Relaxed crystal structures

Ti2WSi6 (C222), relaxed in r2SCAN:
{"group": "C222", "cell": {"a": 4.685, "b": 8.117, "c": 6.479}, "sites": [["Ti", "4k", 0.25, 0.25, 0.6675], ["W", "2a", 0, 0, 0], ["Si", "4g", 0, 0.3348, 0], ["Si", "8l", 0.2353, 0.4197, 0.3336]]}

Ti2WSi6 (C222), relaxed in PBEsol:
{"group": "C222", "cell": {"a": 4.67, "b": 8.085, "c": 6.472}, "sites": [["Ti", "4k", 0.25, 0.25, 0.6673], ["W", "2a", 0, 0, 0], ["Si", "4g", 0, 0.3342, 0], ["Si", "8l", 0.2371, 0.4192, 0.3339]]}
